Relaxed point defects in Bi12SnO20 (I23)

Each is one defect in a periodic cell, named by the atoms that it adds and removes. Nearby atoms may have rearranged, and its site needn't be the most stable one. Unless it was free, the lattice is the bulk crystal's, which may come from another functional.

One O vacancy (Bi24O39Sn2, charge +2), loosely relaxed in r2SCAN:
65
Lattice="0 0 -10.2601 0 10.2601 0 10.2601 0 0" pbc="T T T"
O 6.491 2.555 -10.155
Bi 8.425 6.957 -10.138
O 3.744 7.772 -10.091
O 1.191 9.12 -9.178
O 9.118 1.083 -9.077
O 2.553 5.062 -8.904
O 7.708 5.223 -8.916
Bi 7.134 10.154 -8.497
Bi 5.315 3.317 -8.427
Bi 4.958 6.892 -8.436
Bi 3.581 10.164 -8.418
O 8.338 8.317 -8.336
O 5.235 8.894 -7.769
O 5.061 1.359 -7.71
O 0.109 6.493 -7.709
O 10.182 3.724 -7.591
O 7.116 3.172 -7.082
O 3.183 7.115 -7.088
Bi 8.399 5.021 -6.956
Bi 10.127 8.441 -6.973
Bi 1.835 5.317 -6.947
Bi 10.169 1.847 -6.682
O 7.773 0.171 -6.52
O 2.677 10.18 -6.54
O 3.976 3.975 -6.286
O 6.249 6.248 -6.306
Bi 6.896 1.826 -5.305
O 8.901 7.708 -5.263
O 1.362 2.553 -5.203
Bi 3.306 8.4 -5.24
Sn 5.115 5.116 -5.146
O 8.899 2.494 -5.029
O 1.344 7.713 -5.041
Bi 6.944 8.396 -5.003
Bi 3.32 1.838 -4.95
O 6.25 3.958 -4.013
O 3.956 6.25 -4.013
O 2.555 0.112 -3.77
O 7.641 10.136 -3.797
Bi 1.826 4.955 -3.369
Bi 8.396 5.26 -3.319
Bi 0.122 8.425 -3.304
O 3.179 3.185 -3.152
O 7.038 7.037 -3.224
Bi 10.16 1.763 -3.126
O 5.229 1.348 -2.555
O 10.137 6.464 -2.622
O 5 8.902 -2.555
O 0.18 3.739 -2.482
O 8.323 1.923 -1.921
Bi 5.025 3.308 -1.864
Bi 5.258 6.946 -1.865
O 1.93 8.337 -1.948
Bi 6.956 0.123 -1.837
Bi 3.288 10.128 -1.822
O 7.706 4.995 -1.363
O 2.493 5.235 -1.367
O 1.084 1.183 -1.145
O 9.122 9.112 -1.141
O 3.726 2.676 -0.083
Bi 8.441 3.287 -0.134
Bi 1.848 3.58 -0.096
Bi 1.766 7.135 -0.107
O 6.464 7.637 -0.123
Sn 10.256 10.254 -0.005

One Bi vacancy (Bi23O40Sn2, charge -3), loosely relaxed in r2SCAN:
65
Lattice="0 0 -10.2601 0 10.2601 0 10.2601 0 0" pbc="T T T"
Sn 10.215 10.194 -10.253
O 6.454 2.588 -10.174
Bi 8.473 6.885 -10.071
O 3.799 7.595 -10.12
Bi 1.785 3.183 -9.918
O 8.882 1.068 -9.379
O 1.114 9.17 -9.041
O 2.603 5.05 -8.926
O 7.646 5.274 -8.843
Bi 6.971 10.074 -8.48
Bi 3.263 0.158 -8.428
Bi 5.161 3.208 -8.444
O 8.432 8.389 -8.371
Bi 4.987 6.85 -8.322
O 2.451 2.144 -8.162
O 0.012 3.967 -8.082
O 5.099 1.249 -7.7
O 5.276 8.808 -7.673
O 0.176 6.612 -7.623
O 7.073 3.105 -7.18
Bi 8.575 4.73 -7.029
Bi 1.694 5.144 -7.022
O 3.242 6.962 -6.978
Bi 10.161 8.571 -6.948
O 7.657 0.084 -6.505
O 2.561 10.046 -6.507
O 4.056 3.954 -6.247
O 6.251 6.308 -6.22
Bi 6.883 1.821 -5.369
Bi 3.337 8.366 -5.279
O 8.909 7.771 -5.221
Bi 3.124 1.926 -5.095
Sn 5.109 5.154 -5.105
O 8.724 2.699 -4.953
O 1.262 2.816 -4.981
O 1.376 7.722 -4.993
Bi 6.943 8.411 -5.003
O 6.279 4.059 -3.965
O 3.99 6.3 -3.958
O 2.554 0.17 -3.761
O 7.629 10.194 -3.803
Bi 10.06 1.887 -3.515
Bi 1.804 4.91 -3.354
O 3.304 3.246 -3.258
Bi 8.386 5.288 -3.328
Bi 0.16 8.464 -3.26
O 7.071 7.105 -3.181
O 5.273 1.392 -2.554
O 0.068 3.759 -2.569
O 10.156 6.502 -2.598
O 5.026 8.928 -2.474
O 8.271 1.983 -1.994
Bi 5.004 3.354 -1.852
O 1.958 8.353 -1.91
Bi 6.971 0.2 -1.833
Bi 5.301 6.972 -1.801
Bi 3.252 10.189 -1.812
O 7.731 5.045 -1.356
O 2.521 5.224 -1.387
O 9.178 9.032 -1.197
O 1.192 1.085 -1.003
O 3.772 2.574 -0.21
Bi 8.456 3.175 -0.165
Bi 1.854 6.898 -0.171
O 6.541 7.648 -0.083

One Bi vacancy (Bi23O40Sn2, charge -2, atomic moments summing to 0.9 μB), loosely relaxed in r2SCAN:
65
Lattice="0 0 -10.2601 0 10.2601 0 10.2601 0 0" pbc="T T T"
O 6.439 2.584 -10.187
Sn 10.201 10.19 -10.245
Bi 8.478 6.896 -10.088
O 3.797 7.598 -10.116
Bi 1.803 3.18 -9.925
O 8.833 1.063 -9.39
O 1.1 9.173 -9.03
O 2.61 5.049 -8.931
O 7.668 5.259 -8.856
Bi 5.143 3.2 -8.452
Bi 3.253 0.15 -8.436
O 8.442 8.382 -8.371
Bi 6.979 10.059 -8.448
Bi 5 6.832 -8.346
O 2.481 2.153 -8.163
O 0.024 3.962 -8.088
O 5.12 1.228 -7.735
O 5.275 8.792 -7.683
O 0.189 6.605 -7.596
O 7.062 3.11 -7.172
Bi 8.553 4.723 -7.025
Bi 1.73 5.161 -7.027
O 3.255 6.943 -6.969
Bi 10.173 8.571 -6.924
O 7.665 0.081 -6.487
O 2.565 10.04 -6.513
O 4.044 3.964 -6.258
O 6.282 6.293 -6.225
Bi 6.878 1.826 -5.351
Bi 3.338 8.372 -5.268
O 8.914 7.769 -5.204
Bi 3.113 1.925 -5.106
Sn 5.113 5.154 -5.115
O 1.254 2.828 -4.984
O 1.376 7.732 -4.993
Bi 6.947 8.404 -4.983
O 8.72 2.71 -4.945
O 6.282 4.054 -3.976
O 3.987 6.301 -3.973
O 2.544 0.179 -3.763
O 7.623 10.197 -3.791
Bi 10.062 1.888 -3.515
Bi 1.8 4.915 -3.354
O 3.303 3.256 -3.275
Bi 8.396 5.288 -3.335
Bi 0.153 8.47 -3.259
O 7.071 7.094 -3.166
O 5.269 1.398 -2.562
O 0.068 3.76 -2.554
O 10.161 6.503 -2.599
O 5.018 8.932 -2.482
O 8.277 1.981 -1.99
Bi 5.004 3.367 -1.874
O 1.949 8.369 -1.897
Bi 6.957 0.201 -1.824
Bi 5.286 6.976 -1.806
Bi 3.258 10.201 -1.819
O 7.757 5.026 -1.354
O 2.52 5.23 -1.39
O 9.166 9.033 -1.191
O 1.183 1.103 -0.965
O 3.775 2.586 -0.224
Bi 8.429 3.177 -0.169
Bi 1.847 6.913 -0.179
O 6.534 7.631 -0.08

One Sn vacancy (Bi24O40Sn, charge -4), relaxed in r2SCAN:
65
Lattice="0 0 -10.2601 0 10.2601 0 10.2601 0 0" pbc="T T T"
O 6.474 2.653 -10.168
Bi 1.763 3.185 -10.239
Bi 8.501 7.083 -10.236
O 3.791 7.601 -10.16
O 2.501 5.043 -8.896
O 7.761 5.195 -8.902
O 8.76 1.5 -8.766
O 1.497 8.763 -8.767
Bi 3.186 0.024 -8.504
Bi 7.066 10.235 -8.497
O 1.84 1.838 -8.424
Bi 5.243 3.322 -8.42
Bi 5.02 6.937 -8.414
O 8.41 8.41 -8.412
O 5.051 1.365 -7.764
O 5.208 8.895 -7.76
O 10.163 3.78 -7.613
O 0.1 6.473 -7.616
Bi 0.024 1.76 -7.078
Bi 10.237 8.487 -7.065
O 3.313 6.946 -6.958
O 6.946 3.308 -6.949
Bi 8.418 5.011 -6.944
Bi 1.844 5.241 -6.94
O 7.603 0.104 -6.477
O 2.651 10.159 -6.484
O 3.99 3.988 -6.274
O 6.274 6.269 -6.27
Bi 3.321 8.415 -5.252
Bi 6.94 1.848 -5.246
O 1.366 2.496 -5.215
O 8.896 7.753 -5.21
O 8.899 2.499 -5.059
Sn 5.13 5.127 -5.136
O 1.361 7.762 -5.068
Bi 3.324 1.843 -5.023
Bi 6.939 8.41 -5.014
O 6.271 3.994 -3.991
O 3.996 6.272 -3.995
O 2.654 0.097 -3.79
O 7.619 10.148 -3.784
O 3.308 3.309 -3.316
Bi 1.851 5.014 -3.325
Bi 8.413 5.247 -3.326
O 6.971 6.965 -3.297
Bi 10.234 1.767 -3.196
Bi 0.025 8.495 -3.181
O 0.108 3.785 -2.658
O 10.151 6.477 -2.646
O 5.201 1.362 -2.505
O 5.063 8.893 -2.511
O 8.411 1.851 -1.856
Bi 5.253 6.936 -1.853
O 1.851 8.409 -1.852
Bi 7.079 0.026 -1.768
Bi 5.016 3.321 -1.848
Bi 3.198 10.236 -1.773
O 1.5 1.491 -1.502
O 8.802 8.799 -1.462
O 7.751 5.053 -1.372
O 2.504 5.203 -1.367
O 3.783 2.649 -0.103
O 6.48 7.612 -0.112
Bi 8.493 3.199 -0.028
Bi 1.769 7.068 -0.029

One interstitial O atom (Bi24O41Sn2, charge -2), loosely relaxed in r2SCAN:
67
Lattice="0 0 -10.2601 0 10.2601 0 10.2601 0 0" pbc="T T T"
Sn 10.17 0.083 -10.156
O 3.712 7.81 -10.15
O 6.443 2.62 -10.142
Bi 8.407 7.052 -10.072
Bi 1.763 3.369 -10.011
O 8.967 1.261 -8.998
O 7.743 5.221 -8.886
O 2.629 5.135 -8.834
O 0.911 9.661 -8.568
Bi 3.181 0.16 -8.377
Bi 5.216 3.296 -8.37
Bi 4.911 6.957 -8.441
Bi 6.961 10.089 -8.396
O 2.039 2.077 -8.182
O 8.231 8.241 -8.169
O 5.017 1.333 -7.715
O 0.121 6.55 -7.652
O 5.19 8.883 -7.686
O 10.173 3.79 -7.638
Bi 0.164 1.801 -6.964
O 6.976 3.266 -6.958
O 3.178 7.104 -7.013
Bi 8.402 5.007 -6.926
Bi 1.82 5.328 -6.928
Bi 10.034 8.471 -6.836
O 7.635 0.086 -6.418
O 2.677 10.162 -6.366
O 6.29 6.239 -6.324
O 4.006 3.9 -6.235
Bi 6.959 1.857 -5.191
O 1.357 2.491 -5.175
Sn 5.232 5.029 -5.19
Bi 3.349 8.341 -5.22
O 8.868 7.65 -5.068
O 8.922 2.511 -5.008
O 1.364 7.666 -5.045
Bi 3.293 1.771 -4.885
Bi 6.95 8.438 -4.863
O 4.107 6.175 -4.054
O 6.368 3.982 -3.972
O 2.449 0.062 -3.659
O 7.676 10.148 -3.67
Bi 1.928 5.037 -3.314
Bi 8.493 5.361 -3.257
Bi 10.108 1.867 -3.176
O 3.143 3.22 -3.173
Bi 0.414 8.47 -3.189
O 7.065 7.09 -3.09
O 0.105 3.874 -2.667
O 5.091 1.377 -2.574
O 5.103 8.891 -2.554
O 10.203 6.562 -2.396
O 2.482 7.768 -2.438
O 8.201 2.041 -1.991
Bi 5.257 6.907 -1.872
Bi 4.896 3.3 -1.791
Bi 3.272 9.873 -1.766
Bi 6.9 0.223 -1.732
O 7.745 5.081 -1.328
O 2.611 5.16 -1.329
O 1.115 9.159 -1.022
O 0.694 1.618 -0.908
O 8.656 9.311 -0.697
Bi 1.815 7.004 -0.362
O 3.687 2.562 -0.097
Bi 8.429 3.283 -0.117
O 6.4 7.581 -0.05

One interstitial O atom (Bi24O41Sn2, charge -1, atomic moments summing to 0.9 μB), loosely relaxed in r2SCAN:
67
Lattice="0 0 -10.2601 0 10.2601 0 10.2601 0 0" pbc="T T T"
O 3.731 7.777 -10.178
Sn 10.166 0.061 -10.145
O 6.449 2.612 -10.138
Bi 8.407 7.03 -10.097
Bi 1.752 3.338 -10.007
O 9.011 1.222 -8.964
O 7.744 5.217 -8.894
O 2.624 5.128 -8.836
O 0.876 9.455 -8.548
Bi 3.237 0.166 -8.354
Bi 5.219 3.314 -8.386
Bi 4.919 6.964 -8.439
Bi 6.974 10.116 -8.402
O 1.995 2.026 -8.201
O 8.225 8.244 -8.18
O 5.012 1.339 -7.738
O 5.183 8.911 -7.716
O 10.176 3.789 -7.612
O 0.111 6.517 -7.635
O 6.99 3.239 -6.985
O 3.176 7.115 -7.01
Bi 0.157 1.827 -6.902
Bi 8.385 4.988 -6.928
Bi 1.854 5.314 -6.918
Bi 10.007 8.416 -6.883
O 7.652 0.095 -6.421
O 2.687 10.186 -6.36
O 6.291 6.258 -6.323
O 4.016 3.912 -6.247
Bi 6.962 1.876 -5.185
O 1.367 2.529 -5.157
Sn 5.223 5.053 -5.189
Bi 3.321 8.365 -5.21
O 8.874 7.745 -5.117
O 1.292 7.786 -5.1
O 8.924 2.535 -4.994
Bi 3.3 1.787 -4.859
Bi 6.911 8.482 -4.87
O 4.078 6.182 -4.06
O 6.365 3.991 -3.985
O 7.66 10.165 -3.675
O 2.443 0.08 -3.65
Bi 1.914 5.032 -3.305
Bi 8.495 5.336 -3.263
Bi 10.111 1.867 -3.157
O 3.129 3.217 -3.151
O 7.079 7.083 -3.144
Bi 0.413 8.492 -3.14
O 5.084 1.38 -2.569
O 0.101 3.872 -2.622
O 5.109 8.893 -2.575
O 2.459 7.795 -2.465
O 10.194 6.562 -2.427
O 8.203 2.044 -1.986
Bi 5.267 6.912 -1.893
Bi 4.885 3.301 -1.78
Bi 3.289 9.88 -1.765
Bi 6.898 0.23 -1.729
O 7.754 5.077 -1.331
O 2.63 5.161 -1.337
O 0.725 1.574 -0.901
O 1.158 9.134 -0.938
O 8.673 9.305 -0.731
Bi 1.831 6.966 -0.332
O 3.694 2.562 -0.073
Bi 8.427 3.29 -0.118
O 6.408 7.573 -0.065

One interstitial Bi atom (Bi25O40Sn2, charge +5), loosely relaxed in r2SCAN:
67
Lattice="0 0 -10.2601 0 10.2601 0 10.2601 0 0" pbc="T T T"
Bi 1.817 3.356 -10.06
O 3.664 7.713 -9.892
O 8.712 1.136 -9.273
O 7.971 5.123 -9.194
O 0.971 9.356 -8.967
O 2.657 5.019 -8.812
Bi 5.064 3.011 -8.573
Bi 6.96 9.505 -8.609
Bi 3.565 10.003 -8.576
Bi 4.83 6.63 -8.365
O 5.362 0.964 -8.262
O 2.513 2.048 -8.3
O 8.281 7.711 -8.017
O 10.062 3.248 -7.718
O 5.177 8.638 -7.686
O 0.284 6.365 -7.568
Bi 8.471 2.008 -7.289
O 6.931 3.313 -7.212
Bi 8.396 5.466 -7.178
Bi 1.12 1.287 -6.955
Bi 10.156 8.304 -6.869
Bi 1.971 5.082 -6.818
O 3.292 6.836 -6.803
O 7.851 0.083 -6.728
O 2.797 10.117 -6.571
O 6.312 6.277 -6.318
O 4.018 3.961 -6.139
O 1.56 2.445 -5.253
O 8.905 2.35 -5.195
Sn 5.156 5.203 -5.129
O 8.901 7.685 -5.108
Bi 3.351 8.369 -5.135
Bi 6.933 8.441 -5.021
O 1.365 7.781 -4.894
Bi 3.553 1.942 -4.705
Bi 6.897 1.959 -4.388
O 6.317 4.12 -3.929
O 4.049 6.352 -3.945
O 2.549 0.19 -3.718
O 7.496 10.081 -3.678
Bi 8.435 5.49 -3.514
Bi 10.249 1.914 -3.38
O 6.916 7.141 -3.276
Bi 1.789 5.147 -3.248
Bi 0.117 8.58 -3.229
O 3.07 3.293 -3.11
O 0.023 3.902 -2.759
O 5.248 1.596 -2.635
O 8.062 2.095 -2.47
O 10.064 6.629 -2.515
O 4.963 9.072 -2.342
Bi 4.916 3.546 -1.786
Bi 5.231 7.046 -1.843
Bi 6.837 0.172 -1.703
O 1.81 8.483 -1.731
Bi 3.154 10.253 -1.732
O 7.703 5.221 -1.534
O 2.422 5.308 -1.248
O 0.935 1.315 -1.124
O 8.941 9.272 -1.114
Bi 8.363 3.428 -0.475
O 3.718 2.6 -0.26
O 6.39 2.826 -0.117
Bi 8.476 6.894 -0.138
O 6.51 7.65 -0.093
Sn 10.152 0.084 -0.005
Bi 1.729 7.014 -0.027

One interstitial Bi atom (Bi25O40Sn2, charge +3), loosely relaxed in r2SCAN:
67
Lattice="0 0 -10.2601 0 10.2601 0 10.2601 0 0" pbc="T T T"
O 6.549 2.559 -10.25
Bi 1.857 3.325 -10.178
O 3.755 7.67 -10.204
Sn 0.011 10.244 -10.241
Bi 8.407 6.913 -10.108
O 9.119 1.123 -9.132
O 1.146 9.107 -9.115
O 2.567 5.036 -8.979
O 7.673 5.21 -8.931
Bi 5.33 3.299 -8.494
Bi 4.928 6.922 -8.476
Bi 3.281 0.146 -8.375
O 2.012 2 -8.327
O 8.238 8.226 -8.262
Bi 6.948 10.058 -8.344
O 10.165 3.777 -7.794
O 0.071 6.456 -7.791
O 5.019 1.379 -7.676
O 5.214 8.839 -7.636
O 7.195 3.126 -7.235
O 3.038 7.105 -7.237
Bi 0.164 1.82 -7.061
Bi 1.756 5.228 -7.058
Bi 8.457 4.987 -7
Bi 10.089 8.399 -7.015
O 7.726 0.08 -6.423
O 4.063 4.02 -6.413
O 2.514 10.197 -6.441
O 6.212 6.121 -6.184
Bi 3.211 8.253 -5.453
Bi 7.097 1.978 -5.425
Bi 3.285 2.153 -5.313
O 1.326 2.748 -5.336
O 8.949 7.462 -5.303
Bi 6.966 7.988 -5.162
O 9.028 2.592 -5.055
Sn 5.03 4.999 -4.966
O 1.279 7.657 -5.024
O 3.997 6.436 -4.079
Bi 5.149 0.007 -4.002
O 6.427 3.954 -4.021
O 3.646 3.645 -3.654
O 7.359 9.987 -3.57
O 2.946 0.434 -3.532
Bi 1.836 5.134 -3.366
Bi 10.258 1.828 -3.331
Bi 8.436 5.197 -3.324
O 7.013 6.911 -3.265
Bi 0.055 8.415 -3.293
O 0.313 3.73 -2.566
O 10.162 6.482 -2.541
O 5.405 1.373 -2.396
O 4.912 8.936 -2.369
O 8.527 1.895 -1.915
O 1.806 8.425 -1.909
Bi 5.138 3.382 -1.841
Bi 5.236 6.921 -1.835
Bi 7.243 0.194 -1.514
Bi 3.07 10.142 -1.498
O 7.733 4.962 -1.367
O 2.604 5.293 -1.426
O 9.129 9.143 -1.16
O 1.155 1.1 -1.148
O 3.798 2.609 -0.25
Bi 1.786 6.945 -0.154
Bi 8.518 3.299 -0.108
O 6.45 7.621 -0.127

One interstitial Bi atom (Bi25O40Sn2, charge +4, atomic moments summing to 0.9 μB), loosely relaxed in r2SCAN:
67
Lattice="0 0 -10.2601 0 10.2601 0 10.2601 0 0" pbc="T T T"
Bi 1.809 3.336 -10.065
O 3.638 7.728 -9.903
O 8.747 1.099 -9.396
O 7.985 5.101 -9.17
O 0.983 9.283 -9.017
O 2.619 5.019 -8.823
Bi 6.968 9.537 -8.562
Bi 3.57 10.084 -8.551
Bi 5.064 3.072 -8.511
Bi 4.807 6.661 -8.398
O 2.513 2.043 -8.288
O 5.369 1.029 -8.136
O 8.267 7.705 -8.051
O 10.185 3.254 -7.682
O 5.162 8.654 -7.685
O 0.287 6.408 -7.595
Bi 8.394 2.068 -7.301
O 6.859 3.484 -7.094
Bi 8.34 5.511 -7.147
Bi 1.05 1.354 -6.964
Bi 10.147 8.347 -6.885
Bi 1.895 5.091 -6.841
O 3.286 6.822 -6.819
O 7.829 10.207 -6.666
O 2.793 10.127 -6.57
O 6.298 6.301 -6.324
O 3.992 3.934 -6.154
O 1.549 2.442 -5.223
Sn 5.145 5.179 -5.17
Bi 3.348 8.373 -5.178
O 8.9 2.423 -5.142
O 8.882 7.674 -5.138
Bi 6.93 8.486 -5.026
O 1.356 7.791 -4.947
Bi 3.549 1.919 -4.712
Bi 6.903 1.985 -4.375
O 4.074 6.339 -3.964
O 6.297 4.131 -3.926
O 2.565 0.17 -3.722
O 7.536 10.097 -3.679
Bi 8.43 5.487 -3.509
Bi 10.241 1.909 -3.413
Bi 1.806 5.123 -3.253
O 6.978 7.168 -3.235
Bi 0.105 8.568 -3.247
O 3.095 3.275 -3.106
O 0.048 3.881 -2.745
O 5.268 1.582 -2.618
O 10.093 6.604 -2.55
O 8.055 2.094 -2.436
O 4.993 9.055 -2.362
Bi 5.256 7.027 -1.877
Bi 4.924 3.524 -1.76
Bi 6.861 0.141 -1.697
O 1.796 8.479 -1.745
Bi 3.153 10.232 -1.73
O 7.711 5.188 -1.528
O 2.425 5.294 -1.254
O 8.982 9.218 -1.197
O 1.016 1.254 -1.134
Bi 8.379 3.383 -0.463
O 3.721 2.585 -0.241
Sn 10.173 0.034 -0.054
O 6.401 2.824 -0.062
Bi 8.458 6.87 -0.12
O 6.497 7.627 -0.09
Bi 1.708 7.016 -0.029

One interstitial Bi atom (Bi25O40Sn2, charge +2, atomic moments summing to 0.8 μB), loosely relaxed in r2SCAN:
67
Lattice="0 0 -10.2601 0 10.2601 0 10.2601 0 0" pbc="T T T"
Sn 0.005 10.243 -10.257
O 6.548 2.555 -10.235
Bi 1.839 3.312 -10.179
O 3.75 7.662 -10.18
Bi 8.416 6.92 -10.096
O 9.115 1.12 -9.14
O 1.14 9.106 -9.129
O 2.553 5.024 -8.981
O 7.673 5.224 -8.922
Bi 5.324 3.305 -8.49
Bi 4.938 6.912 -8.47
Bi 3.261 0.138 -8.398
Bi 6.952 10.067 -8.358
O 2.002 1.996 -8.315
O 8.246 8.236 -8.255
O 10.158 3.775 -7.784
O 0.076 6.459 -7.788
O 5.003 1.379 -7.689
O 5.221 8.835 -7.641
O 7.188 3.139 -7.248
O 3.042 7.084 -7.249
Bi 1.758 5.227 -7.06
Bi 0.16 1.827 -7.025
Bi 8.448 4.983 -6.992
Bi 10.092 8.396 -6.993
O 2.483 10.156 -6.479
O 7.729 0.109 -6.448
O 4.081 4.036 -6.419
O 6.203 6.107 -6.166
Bi 7.112 1.995 -5.403
Bi 3.211 8.239 -5.45
Bi 3.299 2.134 -5.346
O 1.299 2.738 -5.29
O 8.984 7.462 -5.278
Bi 6.965 7.999 -5.179
O 9.05 2.643 -5.044
O 1.273 7.622 -5.02
Sn 5.024 4.992 -4.946
Bi 5.141 -0.001 -4.126
O 4.001 6.43 -4.051
O 6.425 3.966 -3.985
O 3.651 3.632 -3.668
O 2.912 0.366 -3.58
O 7.385 10.078 -3.625
Bi 1.834 5.121 -3.363
Bi 0.001 1.836 -3.337
Bi 8.43 5.214 -3.316
O 7.025 6.942 -3.256
Bi 0.069 8.412 -3.297
O 0.333 3.723 -2.539
O 10.169 6.481 -2.532
O 5.363 1.34 -2.359
O 4.966 8.984 -2.292
O 8.511 1.914 -1.913
O 1.833 8.406 -1.916
Bi 5.138 3.354 -1.842
Bi 5.232 6.96 -1.83
Bi 7.207 0.197 -1.556
Bi 3.105 10.145 -1.539
O 7.743 4.968 -1.357
O 2.601 5.287 -1.424
O 9.132 9.128 -1.168
O 1.148 1.112 -1.147
O 3.778 2.607 -0.25
Bi 1.783 6.948 -0.157
Bi 8.518 3.284 -0.107
O 6.458 7.611 -0.102

One interstitial Sn atom (Bi24O40Sn3, charge +4), loosely relaxed in r2SCAN:
67
Lattice="0 0 -10.2601 0 10.2601 0 10.2601 0 0" pbc="T T T"
Sn 10.151 0.079 -10.233
Bi 1.831 3.351 -10.09
O 3.7 7.724 -9.962
O 8.804 1.133 -9.156
O 7.957 5.122 -9.15
O 1.014 9.326 -8.99
O 2.646 5.04 -8.854
Bi 6.932 9.666 -8.607
Bi 5.149 3.12 -8.508
Bi 3.53 10.125 -8.538
Bi 4.899 6.728 -8.392
O 2.417 2.074 -8.295
O 8.289 7.932 -8.179
O 5.264 1.091 -8.071
O 5.17 8.716 -7.673
O 9.892 3.322 -7.642
O 0.23 6.349 -7.631
Sn 8.465 1.939 -7.258
O 7.006 3.27 -7.193
Bi 8.5 5.141 -7.134
Bi 1.052 1.343 -6.911
Bi 1.99 5.138 -6.86
O 3.256 6.914 -6.882
Bi 10.101 8.3 -6.945
O 7.755 0.136 -6.73
O 2.734 10.181 -6.55
O 6.342 6.264 -6.307
O 4.03 3.979 -6.195
O 8.908 2.281 -5.21
O 1.559 2.478 -5.223
Bi 3.342 8.363 -5.165
Sn 5.178 5.182 -5.145
O 8.902 7.689 -5.142
Bi 6.92 8.386 -5.047
O 1.368 7.752 -4.905
Bi 3.557 1.926 -4.706
Bi 6.914 1.902 -4.442
O 4.049 6.354 -3.998
O 6.299 4.076 -3.937
O 2.56 0.195 -3.718
O 7.508 10.054 -3.701
Bi 8.42 5.457 -3.474
Bi 10.219 1.888 -3.373
Bi 1.793 5.127 -3.269
O 6.939 7.127 -3.258
Bi 0.115 8.544 -3.267
O 3.111 3.299 -3.114
O 0.035 3.876 -2.746
O 5.233 1.554 -2.631
O 8.056 2.079 -2.472
O 10.085 6.597 -2.545
O 4.967 9.038 -2.368
Bi 4.946 3.5 -1.776
Bi 5.232 7.017 -1.843
O 1.835 8.441 -1.791
Bi 6.85 0.157 -1.733
Bi 3.163 10.203 -1.735
O 7.691 5.18 -1.503
O 2.445 5.309 -1.28
O 0.937 1.296 -1.102
O 8.934 9.269 -1.083
Bi 8.379 3.429 -0.429
O 3.734 2.589 -0.227
O 6.429 2.75 -0.077
O 6.474 7.627 -0.072
Bi 8.464 6.946 -0.034
Bi 1.761 7.01 -0.045

One interstitial Sn atom (Bi24O40Sn3, charge +2), loosely relaxed in r2SCAN:
67
Lattice="0 0 -10.2601 0 10.2601 0 10.2601 0 0" pbc="T T T"
Sn 10.221 0.003 -10.259
O 6.497 2.578 -10.174
Bi 8.461 6.964 -10.165
Bi 1.865 3.326 -10.144
O 3.807 7.69 -10.122
O 1.158 9.135 -9.155
O 9.137 1.142 -9.077
O 2.636 5.015 -8.914
O 7.702 5.288 -8.903
Bi 3.365 0.156 -8.451
Bi 5.253 3.332 -8.476
Bi 6.999 10.089 -8.474
Bi 4.989 6.944 -8.42
O 8.467 8.407 -8.435
O 2.075 2.013 -8.332
O 0.151 6.393 -7.809
O 5.059 1.383 -7.722
O 10.161 3.813 -7.736
O 5.278 8.897 -7.71
Bi 0.061 8.368 -7.194
Bi 0.291 1.866 -7.105
O 7.033 3.311 -7.062
O 3.158 7.088 -7.097
Bi 8.464 5.034 -6.983
Bi 1.887 5.232 -6.965
O 7.513 0.194 -6.468
O 2.546 10.154 -6.529
O 4.012 3.983 -6.279
O 6.285 6.286 -6.224
O 8.718 8.015 -5.359
Bi 6.657 2.072 -5.325
Bi 3.239 8.419 -5.298
O 1.312 2.608 -5.249
Sn 5.113 5.13 -5.129
Sn 9.084 10.254 -5.129
Bi 3.243 1.84 -4.97
O 1.31 7.652 -5.02
O 8.721 2.241 -4.907
Bi 6.658 8.191 -4.936
O 6.293 3.98 -4.039
O 4.014 6.283 -3.982
O 7.507 10.067 -3.795
O 2.551 0.104 -3.738
Bi 1.892 5.025 -3.299
Bi 8.465 5.231 -3.288
O 3.158 3.168 -3.169
O 7.036 6.951 -3.204
Bi 0.297 8.396 -3.158
Bi 0.059 1.889 -3.069
O 5.278 1.364 -2.552
O 0.152 3.867 -2.459
O 10.164 6.447 -2.53
O 5.069 8.88 -2.537
O 2.087 8.239 -1.94
Bi 6.998 0.17 -1.788
O 8.465 1.856 -1.834
Bi 4.987 3.315 -1.839
Bi 5.26 6.926 -1.787
Bi 3.37 10.104 -1.818
O 7.703 4.976 -1.367
O 2.637 5.241 -1.349
O 9.146 9.123 -1.184
O 1.155 1.132 -1.104
O 3.8 2.567 -0.141
Bi 8.454 3.3 -0.101
Bi 1.874 6.929 -0.121
O 6.505 7.687 -0.097
